Relaxed surfaces of Pd2CaCdSn4O12 (Pmmm)

Miller indices refer to the conventional cell with roughly a = 7.4 Å, b = 10.4 Å, c = 3.2 Å. A slab's termination, or an adsorbate's site, needn't be the most stable one. Unless it was free, the lattice is the bulk crystal's, which may come from another functional.

A (021) slab (4 Ca, 4 Cd, 48 O, 8 Pd and 16 Sn atoms), relaxed in r2SCAN+rVV10:
80
Lattice="7.4067 0 0 0 12.2472 0 0 0 24.6841" pbc="T T F"
O 2.126 1.649 7.562
O 5.281 1.649 7.562
O 0 5.023 7.722
O 1.556 7.693 7.725
O 5.851 7.693 7.725
O 3.703 11.278 7.676
Ca 3.703 8.902 8.031
Cd 0 2.73 8.153
Pd 3.703 2.711 8.232
Pd 0 8.84 8.24
Sn 1.949 12.084 8.319
Sn 5.457 12.084 8.319
Sn 1.753 5.839 8.377
Sn 5.654 5.839 8.377
O 0 0.398 8.623
O 3.703 6.435 8.562
O 1.496 10.103 8.81
O 5.911 10.103 8.81
O 2.223 3.889 8.938
O 5.183 3.889 8.938
O 2.231 12.137 10.337
O 5.176 12.137 10.337
O 1.484 5.945 10.404
O 5.922 5.945 10.404
O 3.703 9.419 10.37
O 0 3.245 10.505
Ca 3.703 7.126 10.937
Sn 1.845 10.175 10.879
Sn 5.561 10.175 10.879
Cd 0 0.996 11.002
Sn 1.866 3.991 10.994
Sn 5.54 3.991 10.994
Pd 0 7.122 11.03
Pd 3.703 1.005 11.06
O 0 10.941 11.384
O 3.703 4.777 11.466
O 1.487 8.288 11.64
O 5.92 8.288 11.64
O 2.233 2.118 11.765
O 5.173 2.118 11.765
O 2.233 10.411 12.919
O 5.173 10.411 12.919
O 1.487 4.242 13.044
O 5.92 4.242 13.044
O 3.703 7.753 13.218
O 0 1.588 13.3
Pd 3.703 11.524 13.624
Pd 0 5.408 13.654
Ca 3.703 5.403 13.747
Sn 1.866 8.539 13.69
Sn 5.54 8.539 13.69
Cd 0 11.533 13.682
Sn 1.845 2.354 13.805
Sn 5.561 2.354 13.805
O 0 9.285 14.179
O 2.231 0.392 14.347
O 5.176 0.392 14.347
O 3.703 3.111 14.314
O 1.484 6.585 14.28
O 5.922 6.585 14.28
O 2.223 8.64 15.746
O 5.183 8.64 15.746
O 1.496 2.427 15.874
O 5.911 2.427 15.874
O 3.703 6.094 16.122
O 0 12.132 16.062
Sn 1.753 6.69 16.307
Sn 5.654 6.69 16.307
Sn 1.949 0.446 16.365
Sn 5.457 0.446 16.365
Pd 0 3.69 16.444
Cd 0 9.8 16.531
Pd 3.703 9.819 16.452
Ca 3.703 3.628 16.653
O 3.703 1.251 17.008
O 1.556 4.837 16.959
O 5.851 4.837 16.959
O 0 7.507 16.962
O 2.126 10.88 17.122
O 5.281 10.88 17.122

A (001) slab (4 Ca, 4 Cd, 48 O, 8 Pd and 16 Sn atoms), relaxed in r2SCAN+rVV10 with the first 28 atoms held:
80
Lattice="7.4067 0 0 0 10.3984 0 0 0 27.961" pbc="T T F"
O 3.703 1.718 12.363
Sn 1.854 2.614 12.363
Sn 5.553 2.614 12.363
O 0 3.513 12.363
O 0 6.886 12.363
Sn 1.854 7.784 12.363
Sn 5.553 7.784 12.363
O 3.703 8.681 12.363
Pd 0 0 13.981
Ca 3.703 0 13.981
O 1.477 1.347 13.981
O 5.93 1.347 13.981
O 2.232 3.862 13.981
O 5.174 3.862 13.981
Cd 0 5.199 13.981
Pd 3.703 5.199 13.981
O 2.232 6.537 13.981
O 5.174 6.537 13.981
O 1.477 9.051 13.981
O 5.93 9.051 13.981
O 3.703 1.718 15.598
Sn 1.854 2.614 15.598
Sn 5.553 2.614 15.598
O 0 3.513 15.598
O 0 6.886 15.598
Sn 1.854 7.784 15.598
Sn 5.553 7.784 15.598
O 3.703 8.681 15.598
Ca 3.703 0 7.407
Pd 0 0 7.628
O 1.569 1.299 7.57
O 5.837 1.299 7.57
O 1.569 9.099 7.57
O 5.837 9.099 7.57
O 3.703 1.784 9.088
Sn 1.756 2.448 9.147
Sn 5.651 2.448 9.147
O 0 3.469 9.071
O 0 6.93 9.071
Sn 1.756 7.95 9.147
Sn 5.651 7.95 9.147
O 3.703 8.614 9.088
Cd 0 5.199 10.577
Ca 3.703 0 10.728
O 2.227 3.835 10.668
O 5.18 3.835 10.668
Pd 3.703 5.199 10.652
O 2.227 6.564 10.668
O 5.18 6.564 10.668
Pd 0 0 10.841
O 1.491 1.305 10.823
O 5.915 1.305 10.823
O 1.491 9.094 10.823
O 5.915 9.094 10.823
O 2.221 3.906 17.137
O 5.185 3.906 17.137
Pd 3.703 5.199 17.114
O 2.221 6.493 17.137
O 5.185 6.493 17.137
Cd 0 5.199 17.193
Pd 0 0 17.311
O 1.492 1.37 17.297
O 5.915 1.37 17.297
O 1.492 9.028 17.297
O 5.915 9.028 17.297
Ca 3.703 0 17.422
Sn 1.947 2.787 18.817
Sn 5.46 2.787 18.817
O 0 3.422 18.786
O 0 6.976 18.786
Sn 1.947 7.612 18.817
Sn 5.46 7.612 18.817
O 3.703 1.787 18.909
O 3.703 8.611 18.909
Pd 3.703 5.199 20.345
O 2.109 3.917 20.412
O 5.297 3.917 20.412
Cd 0 5.199 20.395
O 2.109 6.481 20.412
O 5.297 6.481 20.412

A (011) slab (4 Ca, 4 Cd, 48 O, 8 Pd and 16 Sn atoms), relaxed in r2SCAN+rVV10 with the first 30 atoms held:
80
Lattice="7.4067 0 0 0 10.8901 0 0 0 27.2759" pbc="T T F"
Cd 0 3.042 11.643
Pd 3.703 3.042 11.643
O 2.232 4.32 12.04
O 5.174 4.32 12.04
O 3.703 10.127 12.153
Sn 1.854 0.093 12.419
Sn 5.553 0.093 12.419
O 0 0.951 12.686
O 1.477 6.72 12.787
O 5.93 6.72 12.787
Pd 0 8.007 13.187
Ca 3.703 8.007 13.187
O 1.477 9.293 13.588
O 5.93 9.293 13.588
O 0 4.172 13.688
Sn 1.854 5.03 13.955
Sn 5.553 5.03 13.955
O 3.703 5.886 14.222
O 2.232 0.804 14.335
O 5.174 0.804 14.335
Cd 0 2.081 14.732
Pd 3.703 2.081 14.732
O 2.232 3.358 15.129
O 5.174 3.358 15.129
O 3.703 9.166 15.242
Sn 1.854 10.022 15.509
Sn 5.553 10.022 15.509
O 0 10.88 15.775
O 1.477 5.759 15.876
O 5.93 5.759 15.876
O 0 5.949 7.376
O 3.703 7.633 7.665
Sn 1.81 6.856 7.812
Sn 5.597 6.856 7.812
O 2.126 2.723 8.175
O 5.281 2.723 8.175
Cd 0 3.912 8.472
Pd 3.703 3.905 8.593
O 3.703 0.259 8.98
O 2.241 5.23 8.986
O 5.166 5.23 8.986
Sn 1.945 1.18 9.383
Sn 5.462 1.18 9.383
O 0 1.781 9.518
O 1.471 7.686 9.699
O 5.936 7.686 9.699
Ca 3.703 9 9.881
Pd 0 9.007 10.068
O 1.503 10.297 10.427
O 5.904 10.297 10.427
O 0 5.124 10.583
Sn 1.856 5.985 10.882
Sn 5.551 5.985 10.882
O 3.703 6.881 11.075
O 2.216 1.789 11.3
O 5.191 1.789 11.3
Pd 0 7.009 16.237
Ca 3.703 6.995 16.308
O 1.477 8.3 16.589
O 5.93 8.3 16.589
O 0 3.215 16.76
Sn 1.849 4.046 17.143
Sn 5.558 4.046 17.143
O 3.703 4.916 17.34
O 2.25 10.671 17.431
O 5.157 10.671 17.431
Pd 3.703 1.143 17.744
Cd 0 1.177 17.88
O 2.175 2.297 18.093
O 5.232 2.297 18.093
O 3.703 8.28 18.4
Sn 1.761 8.983 18.509
Sn 5.646 8.983 18.509
O 1.507 5.081 18.835
O 5.9 5.081 18.835
O 0 9.98 18.849
Pd 0 6.283 19.181
Ca 3.703 6.1 19.428
O 1.526 7.49 19.749
O 5.88 7.49 19.749
